Relaxed surfaces of CoSeTe (P213)

Miller indices refer to the conventional cell with roughly a = 6.1 Å. A slab's termination, or an adsorbate's site, needn't be the most stable one. Unless it was free, the lattice is the bulk crystal's, which may come from another functional.

A (100) slab with Cl added as an adsorbate (ClCo8Se8Te8, net moment 7 μB), relaxed in r2SCAN with the first 12 atoms held:
25
Lattice="6.1398 0 0 0 6.1398 0 0 0 25.0201" pbc="T T F"
Te 0.81 5.308 5.751
Se 2.285 2.224 5.879
Co 3.054 0.093 6.667
Co 0.126 3.047 6.745
Se 5.389 0.764 7.175
Te 3.846 3.848 7.217
Te 2.295 0.784 8.976
Se 0.761 3.839 8.996
Co 3.031 3.139 9.724
Co 6.1 6.097 9.665
Se 3.829 5.392 10.443
Te 5.367 2.305 10.457
Te 0.771 5.36 12.035
Se 2.313 2.317 12.063
Co 3.102 0.048 12.787
Co 0.039 3.022 12.856
Se 5.38 0.763 13.485
Te 3.83 3.821 13.579
Te 2.316 0.742 15.206
Se 0.747 3.8 15.208
Co 6.022 6.112 15.705
Co 3.08 3.111 15.846
Se 3.894 5.304 16.568
Te 5.363 2.25 16.711
Cl 2.439 2.638 17.95

A (100) slab with OH added as an adsorbate (Co8HOSe8Te8, net moment 7 μB), relaxed in r2SCAN with the first 12 atoms held:
26
Lattice="6.1398 0 0 0 6.1398 0 0 0 25.0201" pbc="T T F"
Te 0.81 5.308 5.751
Se 2.285 2.224 5.879
Co 3.054 0.093 6.667
Co 0.126 3.047 6.745
Se 5.389 0.764 7.175
Te 3.846 3.848 7.217
Te 2.295 0.784 8.976
Se 0.761 3.839 8.996
Co 3.031 3.139 9.724
Co 6.1 6.097 9.665
Se 3.829 5.392 10.443
Te 5.367 2.305 10.457
Te 0.771 5.361 12.041
Se 2.313 2.315 12.066
Co 3.103 0.05 12.795
Co 0.04 3.021 12.858
Se 5.382 0.762 13.496
Te 3.833 3.82 13.573
Te 2.314 0.739 15.219
Se 0.748 3.799 15.228
Co 6.025 6.111 15.725
Co 3.089 3.119 15.857
Se 3.883 5.292 16.591
Te 5.372 2.254 16.731
O 2.521 2.616 17.579
H 2.536 3.38 18.167
